Relaxed surfaces of CsSn2Lu4Ga3O15 (P3)

Miller indices refer to the conventional cell with roughly a = 5.8 Å, c = 13.2 Å. A slab's termination, or an adsorbate's site, needn't be the most stable one. Unless it was free, the lattice is the bulk crystal's, which may come from another functional.

A (0001) slab (2 Cs, 6 Ga, 8 Lu, 30 O and 4 Sn atoms), relaxed in r2SCAN with the first 24 atoms held:
50
Lattice="5.7669 0 0 0 9.9886 0 0 0 29.5949" pbc="T T F"
O 1.825 0.152 12.735
O 4.723 1.504 12.735
O 2.103 3.338 12.735
O 4.708 5.146 12.735
O 1.839 6.499 12.735
O 4.986 8.332 12.735
O 0 3.33 14.428
O 2.883 8.324 14.428
O 0 0 14.658
Ga 1.886 0.02 14.67
Ga 4.807 1.623 14.67
Ga 1.958 3.351 14.67
O 2.883 4.994 14.658
Ga 4.769 5.014 14.67
Ga 1.923 6.617 14.67
Ga 4.842 8.346 14.67
O 2.883 1.665 14.892
O 0 6.659 14.892
O 4.946 1.629 16.596
O 1.883 3.468 16.596
O 4.705 4.891 16.596
O 2.062 6.623 16.596
O 4.767 8.463 16.596
O 1.822 9.885 16.596
Cs 2.874 8.305 8.434
O 0.834 1.602 10.679
O 3.877 3.47 10.689
O 1.069 4.922 10.685
O 3.694 6.663 10.679
O 1.016 8.453 10.668
O 3.928 9.85 10.673
Lu 2.888 1.676 11.38
Lu 5.763 6.648 11.405
Sn 5.763 0.002 11.612
Sn 2.886 4.992 11.612
Lu 0.006 3.329 11.803
Lu 2.88 8.324 11.989
Lu 2.868 1.665 17.46
Lu 0.008 6.662 17.574
Sn 2.892 4.995 17.734
Sn 0.002 9.981 17.684
Lu 0.011 3.355 17.834
Lu 2.883 8.309 17.923
O 1.07 5.049 18.646
O 3.944 0.1 18.667
O 0.94 1.549 18.679
O 3.746 3.339 18.67
O 3.858 6.531 18.654
O 0.847 8.397 18.652
Cs 4.508 1.632 20.944

A (0001) slab (1 Cs, 3 Ga, 4 Lu, 15 O and 2 Sn atoms), relaxed in r2SCAN with the first 12 atoms held:
25
Lattice="5.7669 0 0 -2.8835 4.9943 0 0 0 26.8579" pbc="T T F"
Lu 2.883 1.665 11.394
Sn 0 0 11.608
Lu 0 3.33 11.939
O 1.825 0.152 12.735
O 4.723 1.504 12.735
O 2.103 3.338 12.735
O 0 3.33 14.428
O 0 0 14.658
Ga 1.886 0.02 14.67
Ga 4.807 1.623 14.67
Ga 1.958 3.351 14.67
O 2.883 1.665 14.892
Cs 0 3.33 8.431
O 0.82 1.638 10.607
O -1.875 3.466 10.607
O 1.055 4.885 10.607
O -0.8 1.665 16.553
O 1.841 3.469 16.553
O -1.042 4.854 16.553
Lu 2.883 1.665 17.578
Sn 0 0 17.692
Lu 0 3.33 17.972
O 3.956 0.087 18.589
O 0.981 1.525 18.589
O 3.714 3.382 18.589
